Relaxed structures: P21/m TaS3(10-1) on Fm-3m TiC(100)

2 cells of TaS3(10-1) on 11 of TiC(100), with [010] along [01-3]; the film is strained by +3.9% and −1.0% in the plane and −0.6% along its normal. The learned potential PET-MAD placed the film on the substrate, for up to three pairs of terminations. DFT then relaxed up to 6 Å on each side of the interface, with the rest of the substrate held and the rest of the film rigid, and the same atoms of each slab alone.

The interface (66 C, 72 S, 24 Ta and 66 Ti atoms), relaxed in r2SCAN+rVV10:
228
Lattice="3.0589 6.1178 0 -12.2356 9.1767 0 0 0 43.2" pbc="T T F"
C -0.001 0 6.944
C -3.06 3.059 6.944
C -0.001 3.059 6.944
C -6.119 6.118 6.944
C -3.06 6.118 6.944
C -0.001 6.118 6.944
C -9.178 9.177 6.944
C -6.119 9.177 6.944
C -3.06 9.177 6.944
C -9.178 12.236 6.944
C -6.119 12.236 6.944
Ti -1.531 1.53 7.045
Ti -4.59 4.589 7.045
Ti -1.531 4.589 7.045
Ti 1.528 4.589 7.045
Ti -7.649 7.648 7.045
Ti -4.59 7.648 7.045
Ti -1.531 7.648 7.045
Ti -10.708 10.707 7.045
Ti -7.649 10.707 7.045
Ti -4.59 10.707 7.045
Ti -7.649 13.766 7.045
Ti -0.001 0.002 9.134
C -1.531 1.529 9.117
Ti -3.06 3.061 9.134
Ti -0.001 3.061 9.134
C -4.59 4.588 9.117
C -1.531 4.588 9.117
C 1.528 4.588 9.117
Ti -6.119 6.12 9.134
Ti -3.06 6.12 9.134
Ti -0.001 6.12 9.134
C -7.649 7.647 9.117
C -4.59 7.647 9.117
C -1.531 7.647 9.117
Ti -9.178 9.178 9.134
Ti -6.119 9.178 9.134
Ti -3.06 9.178 9.134
C -10.708 10.706 9.117
C -7.649 10.706 9.117
C -4.59 10.706 9.117
Ti -9.178 12.237 9.134
Ti -6.119 12.237 9.134
C -7.649 13.764 9.117
Ti -1.53 1.532 11.278
C -3.059 3.058 11.27
C 0 3.058 11.27
Ti -4.589 4.591 11.278
Ti -1.53 4.591 11.278
Ti 1.528 4.591 11.278
C -6.118 6.117 11.27
C -3.059 6.117 11.27
C 0 6.117 11.27
C 3.058 6.117 11.27
Ti -7.648 7.65 11.278
Ti -4.589 7.649 11.278
Ti -1.53 7.649 11.278
C -9.177 9.176 11.27
C -6.118 9.176 11.27
C -3.059 9.176 11.27
Ti -10.707 10.708 11.278
Ti -7.648 10.708 11.278
Ti -4.589 10.708 11.278
C -9.177 12.235 11.27
C -6.118 12.235 11.27
Ti -7.648 13.767 11.278
Ti -0.005 0.004 13.43
Ti -3.062 3.057 13.435
Ti -0.006 3.06 13.432
C -4.588 4.589 13.444
C -1.534 4.589 13.447
C 1.525 4.588 13.441
Ti -6.119 6.12 13.425
Ti -3.06 6.118 13.434
Ti -0.001 6.124 13.435
C -7.647 7.647 13.44
C -4.589 7.65 13.442
C -1.529 7.651 13.448
Ti -9.179 9.178 13.427
Ti -6.119 9.177 13.426
Ti -3.059 9.179 13.431
C -10.711 10.703 13.444
C -7.648 10.705 13.439
C -4.589 10.708 13.441
Ti -9.179 12.238 13.429
Ti -6.118 12.234 13.425
C -7.65 13.765 13.441
C -1.536 1.527 13.452
Ti -1.534 1.517 15.596
C -0.011 3.05 15.592
C -3.063 3.063 15.634
Ti -4.597 4.597 15.575
Ti -1.543 4.585 15.575
Ti 1.533 4.593 15.572
C -6.118 6.122 15.598
C -3.066 6.126 15.612
C -0.004 6.126 15.613
C 3.054 6.12 15.61
Ti -7.652 7.649 15.562
Ti -4.589 7.656 15.567
Ti -1.544 7.658 15.585
C -9.178 9.173 15.602
C -6.121 9.179 15.598
C -3.062 9.183 15.61
Ti -10.706 10.698 15.565
Ti -7.647 10.703 15.565
Ti -4.589 10.706 15.565
C -9.171 12.229 15.594
C -6.121 12.236 15.599
Ti -7.639 13.76 15.562
Ti -3.112 3.101 17.724
Ti 0.048 3.097 17.659
C 1.543 4.523 17.709
Ti -6.126 6.132 17.663
Ti -3.079 6.139 17.706
Ti -0.069 6.097 17.691
Ti -9.173 9.173 17.689
Ti -6.123 9.176 17.669
Ti -3.074 9.203 17.718
Ti -9.166 12.221 17.66
Ti -6.115 12.229 17.677
Ti -9.129 15.255 17.705
C -4.597 4.614 17.766
C -1.549 4.613 17.761
C -7.652 7.637 17.761
C -4.605 7.672 17.761
C -1.558 7.658 17.775
C -10.685 10.686 17.774
C -7.643 10.691 17.772
C -4.589 10.715 17.752
C -7.642 13.752 17.775
C -1.545 1.585 17.851
S 1.522 6.858 19.414
S -0.144 3.336 20.186
S -4.354 6.899 20.805
S -2.874 9.969 20.773
S -5.467 11.164 20.843
S -3.324 2.764 20.873
S -6.94 8.097 20.873
S -1.731 5.821 20.961
S -8.83 8.99 21.028
S -7.346 12.079 21.118
S 1.206 2.43 21.469
S 2.557 5.479 21.513
Ta -1.195 1.709 21.832
Ta 0.38 4.822 22.057
Ta -3.925 4.88 22.064
Ta -2.425 7.94 22.054
Ta -8.526 6.945 22.511
Ta -6.998 10.007 22.51
S -6.26 5.892 23.206
S -4.731 8.955 23.209
S -1.578 3.773 23.256
S -0.02 6.924 23.252
S -9.111 10.938 23.616
S -7.566 14.002 23.637
S -3.226 6.4 23.92
S -1.712 9.465 23.908
S -0.125 1.26 24.234
S 1.417 4.302 24.287
S -7.616 8.401 24.321
S -6.086 11.459 24.322
Ta -5.358 7.362 25.03
Ta -3.828 10.421 25.03
Ta -9.916 9.394 25.477
Ta -8.386 12.453 25.477
Ta -0.461 3.337 25.569
Ta 1.068 6.396 25.569
S -2.852 2.595 26.055
S -1.322 5.654 26.055
S -5.039 5.315 26.433
S -3.51 8.374 26.433
S -10.539 11.541 26.592
S -9.009 14.6 26.592
S -6.926 6.216 26.673
S -9.503 7.325 26.718
S -5.396 9.275 26.673
S -7.974 10.384 26.718
S -1.446 1.912 27.407
S 0.083 4.971 27.407
S -3.203 4.513 29.018
S -1.674 7.572 29.018
S -7.368 8.272 29.709
S -5.838 11.331 29.709
S -4.809 7.121 29.831
S -9.966 9.402 29.75
S -3.279 10.18 29.831
S -8.437 12.461 29.75
S 0.386 1.106 29.993
S 1.915 4.165 29.993
S -1.796 3.829 30.369
S -0.266 6.888 30.369
Ta -2.658 6.146 30.857
Ta -6.957 6.214 30.947
Ta -1.129 9.205 30.857
Ta -5.427 9.273 30.947
Ta -9.999 11.302 31.401
Ta -8.47 14.361 31.401
S -9.258 7.223 32.106
S -7.728 10.282 32.106
S -4.546 5.171 32.169
S -3.017 8.23 32.169
S 0.131 3.095 32.51
S 1.66 6.154 32.51
S -6.242 7.728 32.814
S -4.712 10.787 32.814
S -3.098 2.622 33.157
S -1.569 5.681 33.157
S -10.62 9.71 33.211
S -9.091 12.768 33.211
Ta -8.355 8.688 33.919
Ta -6.825 11.747 33.919
Ta -0.674 1.555 34.383
Ta 0.855 4.614 34.383
Ta -3.448 4.707 34.472
Ta -1.918 7.765 34.472
S -4.3 7.023 34.99
S -2.77 10.082 34.99
S -8.023 6.637 35.323
S -6.494 9.695 35.323
S -1.291 3.719 35.475
S 0.239 6.777 35.475
S 1.26 2.537 35.608
S 2.79 5.596 35.608
S -9.91 7.529 35.582
S -8.38 10.588 35.582
S -2.877 6.356 36.326
S -1.347 9.414 36.326

The strained slab of P21/m TaS3(10-1) alone (72 S and 24 Ta atoms), relaxed in r2SCAN+rVV10:
96
Lattice="3.0589 6.1178 0 -12.2356 9.1767 0 0 0 30.24" pbc="T T F"
S -0.285 3.163 7.006
S 1.244 6.222 7.006
S -4.424 6.96 7.733
S -7 8.088 7.75
S -2.895 10.019 7.733
S -5.471 11.147 7.75
S -3.386 2.738 7.849
S -1.857 5.797 7.849
S -8.883 8.996 7.989
S -7.354 12.055 7.989
S 1.144 2.483 8.336
S 2.673 5.542 8.336
Ta -1.246 1.748 8.86
Ta 0.283 4.807 8.86
Ta -4.005 4.895 8.96
Ta -2.475 7.954 8.96
Ta -8.557 6.94 9.407
Ta -7.028 9.999 9.407
S -6.296 5.911 10.122
S -4.767 8.97 10.122
S -1.59 3.827 10.18
S -0.061 6.886 10.18
S -9.151 10.956 10.517
S -7.622 14.015 10.517
S -3.277 6.408 10.828
S -1.748 9.467 10.828
S -0.142 1.272 11.158
S 1.387 4.331 11.158
S -7.658 8.405 11.221
S -6.128 11.463 11.221
Ta -5.393 7.378 11.937
Ta -3.864 10.437 11.937
Ta -9.951 9.41 12.385
Ta -8.421 12.469 12.385
Ta -0.497 3.353 12.476
Ta 1.033 6.412 12.476
S -2.887 2.611 12.962
S -1.358 5.67 12.962
S -5.074 5.331 13.341
S -3.545 8.39 13.341
S -10.574 11.557 13.499
S -9.044 14.616 13.499
S -6.961 6.232 13.58
S -9.539 7.341 13.625
S -5.432 9.29 13.58
S -8.009 10.4 13.625
S -1.481 1.928 14.314
S 0.048 4.987 14.314
S -3.239 4.529 15.926
S -1.709 7.588 15.926
S -7.403 8.288 16.616
S -5.874 11.347 16.616
S -4.844 7.137 16.738
S -10.002 9.418 16.657
S -3.315 10.196 16.738
S -8.472 12.477 16.657
S 0.351 1.122 16.9
S 1.88 4.181 16.9
S -1.831 3.845 17.277
S -0.302 6.904 17.277
Ta -2.694 6.162 17.764
Ta -1.164 9.221 17.764
Ta -6.992 6.23 17.855
Ta -5.462 9.289 17.855
Ta -10.034 11.318 18.308
Ta -8.505 14.377 18.308
S -9.293 7.239 19.014
S -7.764 10.298 19.014
S -4.581 5.187 19.077
S -3.052 8.246 19.077
S 0.095 3.111 19.417
S 1.625 6.17 19.417
S -6.277 7.744 19.721
S -4.748 10.803 19.721
S -3.134 2.638 20.064
S -1.604 5.697 20.064
S -10.656 9.726 20.119
S -9.126 12.784 20.119
Ta -8.39 8.704 20.827
Ta -6.861 11.763 20.827
Ta -0.71 1.571 21.291
Ta 0.82 4.63 21.291
Ta -3.483 4.722 21.38
Ta -1.954 7.781 21.38
S -4.335 7.039 21.897
S -2.806 10.098 21.897
S -8.059 6.652 22.231
S -6.529 9.711 22.231
S -1.326 3.734 22.383
S 0.203 6.793 22.383
S 1.225 2.553 22.516
S 2.754 5.612 22.516
S -9.945 7.545 22.489
S -8.416 10.604 22.489
S -2.912 6.371 23.233
S -1.383 9.43 23.233
